Relaxed surfaces of Ca2Fe2O5 (Pnma)

Miller indices refer to the conventional cell with roughly a = 5.4 Å, b = 14.8 Å, c = 5.6 Å. A slab's termination, or an adsorbate's site, needn't be the most stable one. Unless it was free, the lattice is the bulk crystal's, which may come from another functional.

A (011) slab (16 Ca, 16 Fe and 40 O atoms), relaxed in r2SCAN+U:
72
Lattice="5.4488 0 0 0 15.7186 0 0 0 28.0527" pbc="T T F"
O 0.927 14.843 7.783
Ca 5.308 1.064 8.122
O 0.003 3.221 8.399
O 2.874 12.652 8.956
Ca 5.059 13.493 8.994
Fe 2.256 14.437 8.954
O 3.772 15.481 9.244
Fe 5.299 3.306 10.153
O 0.376 1.445 10.354
Fe 3.111 11.459 10.361
O 5.019 11.734 10.522
Ca 2.668 1.328 10.64
O 1.001 7.472 10.601
O 3.034 9.634 10.626
O 1.303 14.553 10.605
O 3.488 3.402 10.724
Ca 0.006 9.412 11.045
Fe 2.56 7.883 11.469
Fe 0.08 15.711 11.576
O 0.676 4.066 11.796
O 2.261 12.095 11.966
Fe 2.555 4.245 12.07
Ca 5.372 6.243 12.119
Fe 0.359 12.296 12.156
O 2.95 6.051 12.335
O 3.896 0.609 12.392
Ca 2.817 14.26 12.531
O 4.272 8.282 12.606
O 5.161 13.948 12.714
O 1.277 0.702 12.864
O 1.597 8.636 12.963
O 5.287 10.909 13.294
Ca 2.979 10.377 13.371
Ca 0.028 2.66 13.59
O 2.965 3.192 13.613
Fe 2.793 1.241 13.957
Fe 0.068 8.602 14.094
O 0.241 6.65 14.439
Ca 2.753 7.183 14.461
Ca 0.255 15.184 14.68
O 2.562 14.652 14.758
O 4.321 1.206 15.089
O 4.002 9.141 15.188
O 2.437 11.614 15.337
O 1.548 1.56 15.445
Ca 0.093 11.301 15.52
O 0.225 3.792 15.716
O 1.172 9.234 15.659
Ca 2.648 3.6 15.932
Fe 3.084 13.265 15.895
Fe 5.28 5.598 15.981
O 4.985 13.466 16.086
O 3.401 5.776 16.255
Fe 2.805 9.85 16.476
Fe 5.285 1.96 16.582
Ca 2.731 0.43 17.006
O 0.763 6.441 17.327
O 0.309 0.209 17.426
O 3.726 2.371 17.45
Ca 5.393 8.515 17.411
O 4.029 11.008 17.447
O 2.295 13.827 17.529
O 3.101 8.398 17.697
Fe 0.387 14.102 17.69
Fe 2.575 6.536 17.899
O 1.049 10.08 18.807
Fe 4.981 11.124 19.097
Ca 2.335 12.069 19.058
O 0.15 12.909 19.095
O 2.727 6.622 19.652
Ca 2.584 8.779 19.929
O 3.652 10.719 20.268

A (011) slab (24 Ca, 24 Fe and 60 O atoms), relaxed in r2SCAN+U:
108
Lattice="5.4488 0 0 0 15.7186 0 0 0 33.2804" pbc="T T F"
O 0.98 14.776 7.823
Ca 5.308 0.984 8.175
O 5.291 3.152 8.346
Fe 2.341 14.418 8.968
O 2.935 12.625 9.061
Ca 5.159 13.399 9.149
O 3.87 15.394 9.467
Fe 5.265 3.327 10.099
O 0.397 1.478 10.353
O 3.022 9.527 10.412
Fe 3.094 11.359 10.423
O 0.97 7.399 10.576
O 1.326 14.547 10.568
O 4.999 11.613 10.684
Ca 2.654 1.351 10.784
O 3.501 3.402 10.803
Ca 5.39 9.302 10.915
Fe 2.513 7.912 11.437
Fe 0.066 15.682 11.497
O 0.649 4.095 11.731
O 2.224 11.967 12.037
Fe 2.503 4.25 12.117
Ca 5.313 6.251 12.115
O 2.926 6.064 12.335
Fe 0.328 12.155 12.338
Ca 2.846 14.182 12.319
O 3.967 0.591 12.483
O 4.195 8.368 12.613
O 5.155 13.886 12.61
O 1.271 0.705 12.791
O 1.518 8.768 12.849
Ca 5.282 2.591 13.369
O 2.856 3.072 13.588
Ca 2.932 10.396 13.624
O 5.273 10.911 13.634
Fe 2.741 1.051 14.044
Fe 0.026 8.771 14.086
O 0.283 6.712 14.351
Ca 2.672 7.29 14.375
O 2.529 14.63 14.458
Ca 0.159 15.206 14.525
O 4.257 1.253 15.235
O 0.188 3.766 15.385
O 3.987 9.016 15.357
O 1.538 1.312 15.56
O 1.246 9.108 15.624
O 2.563 11.61 15.558
Fe 5.225 5.54 15.686
Fe 3.041 13.39 15.719
Ca 2.599 3.469 15.865
Ca 0.174 11.255 15.936
O 3.335 5.71 15.976
O 4.935 13.513 15.97
Fe 0.019 2.064 16.575
Fe 2.743 9.777 16.705
Ca 2.898 0.586 17.344
O 0.61 6.131 17.304
O 2.211 14.046 17.31
Ca 5.323 8.372 17.415
Fe 2.501 6.301 17.594
Fe 0.316 14.169 17.562
O 5.287 0.231 17.723
O 3.971 2.733 17.657
O 4.263 10.529 17.721
O 1.263 2.825 17.923
O 2.912 8.075 17.895
O 1.532 10.588 18.046
Ca 2.883 12.353 18.756
O 5.254 12.93 18.822
Ca 5.397 4.551 18.905
O 3.007 5.129 18.929
Fe 2.75 3.07 19.194
Fe 0.017 10.79 19.236
O 2.548 0.93 19.647
Ca 0.207 1.444 19.656
O 0.132 8.769 19.693
Ca 2.558 9.249 19.911
O 4.242 3.072 20.431
O 3.996 11.136 20.489
O 1.471 3.473 20.667
O 2.431 13.674 20.671
O 1.243 11.25 20.798
O 0.202 5.777 20.945
Fe 3.053 15.405 20.942
Ca 0.123 13.377 20.961
Ca 2.589 5.59 21.165
Fe 5.228 7.591 21.163
O 4.949 15.592 21.243
O 3.374 7.746 21.549
Fe 5.238 3.928 21.843
Fe 2.791 11.877 21.783
Ca 2.666 2.539 22.365
O 0.777 8.439 22.477
Ca 5.378 10.49 22.497
O 2.275 0.228 22.596
O 3.695 4.442 22.704
O 4.051 13.012 22.712
Fe 0.37 0.482 22.858
O 0.298 2.314 22.869
O 3.121 10.363 22.928
Fe 2.541 8.514 23.182
O 1.146 12.165 23.813
Ca 2.435 14.161 24.132
O 0.211 14.934 24.219
Fe 5.066 13.142 24.313
O 2.566 8.689 24.935
Ca 2.584 10.857 25.105
O 3.705 12.783 25.458

A (101) slab (24 Ca, 24 Fe and 60 O atoms), relaxed in r2SCAN+U with the first 41 atoms held:
108
Lattice="7.8091 0 0 0 14.6895 0 0 0 26.7296" pbc="T T F"
Ca 5.929 8.936 11.413
Ca 5.929 13.098 11.413
O 1.112 11.017 11.498
O 3.788 0.263 11.607
Ca 1.81 1.591 11.633
Ca 1.81 5.753 11.633
O 3.788 7.082 11.607
O 0.219 7.608 11.607
Ca 2.197 8.936 11.581
Ca 2.197 13.098 11.581
O 0.219 14.426 11.607
O 2.895 3.672 11.716
Ca 5.887 1.591 11.801
Ca 5.887 5.753 11.801
O 6.04 11.017 12.495
O 7.716 2.065 13.141
O 7.716 5.28 13.141
Fe 0.052 11.017 13.099
O 5.955 7.608 13.391
O 3.585 9.41 13.374
O 3.585 12.625 13.374
O 5.955 14.426 13.391
Fe 3.546 3.672 13.52
Fe 0.103 0 13.559
Fe 4.007 0 13.559
Fe 0.103 7.345 13.559
Fe 4.007 7.345 13.559
Fe 4.468 11.017 13.597
O 2.059 0.263 13.726
O 4.429 2.065 13.743
O 4.429 5.28 13.743
O 2.059 7.082 13.726
Fe 0.153 3.672 14.019
O 0.298 9.41 13.976
O 0.298 12.625 13.976
O 1.974 3.672 14.622
Ca 2.127 8.936 15.316
Ca 2.127 13.098 15.316
O 5.119 11.017 15.402
Ca 6.204 8.936 15.484
Ca 6.204 13.098 15.484
O 0.026 7.233 7.628
O 3.978 7.53 7.596
O 4.975 11.034 7.63
O 7.594 0.17 7.671
Ca 1.986 8.76 7.707
O 4.157 14.633 7.653
Ca 2.019 0.878 7.76
O 6.577 3.756 7.866
Ca 5.738 5.804 7.86
Ca 5.858 13.109 7.864
Ca 5.787 1.586 7.967
Ca 5.74 9.015 7.985
Ca 1.711 5.669 8.134
O 1.966 10.805 8.57
O 3.589 2.132 9.106
Fe 3.781 11.069 9.055
O 3.683 5.261 9.164
O 7.39 9.4 9.512
O 7.315 12.598 9.55
Fe 7.283 3.648 9.604
Fe 3.904 7.295 9.642
O 1.968 7.52 9.555
O 1.975 14.448 9.616
Fe 0.024 14.629 9.616
Fe 3.911 14.621 9.629
Fe 7.803 7.42 9.665
Fe 0.472 11.045 9.68
O 5.872 7.078 9.757
O 5.855 0.248 9.862
O 0.3 2.028 9.857
O 0.373 5.286 9.854
O 4.157 9.365 9.898
O 4.118 12.63 10.021
Fe 3.919 3.642 10.086
O 5.715 3.67 10.74
O 7.736 0.248 15.519
Ca 5.836 1.641 15.507
O 7.783 7.068 15.46
O 4.196 7.65 15.485
O 4.24 14.379 15.522
O 6.896 3.66 15.611
Ca 5.78 5.72 15.612
Ca 2.19 1.684 15.698
Ca 2.159 5.726 15.819
O 2.301 11.045 16.342
O 3.983 4.94 16.867
Fe 4.087 11.064 17.02
O 4.026 1.857 17.126
O 0.042 9.256 17.135
O 2.216 7.554 17.31
O 2.078 14.43 17.288
Fe 0.248 0.362 17.387
Fe 0.127 7.221 17.368
Fe 4.13 7.686 17.422
Fe 0.754 10.85 17.351
O 7.563 12.344 17.402
Fe 3.996 14.609 17.385
O 0.73 2.15 17.471
Fe 7.56 3.732 17.484
O 0.555 5.368 17.539
O 5.982 7.171 17.504
O 6.201 0.09 17.845
O 4.399 9.502 17.818
Fe 4.419 3.525 17.856
O 4.351 12.713 17.889
O 6.065 3.542 18.521
Ca 6.191 12.951 18.932
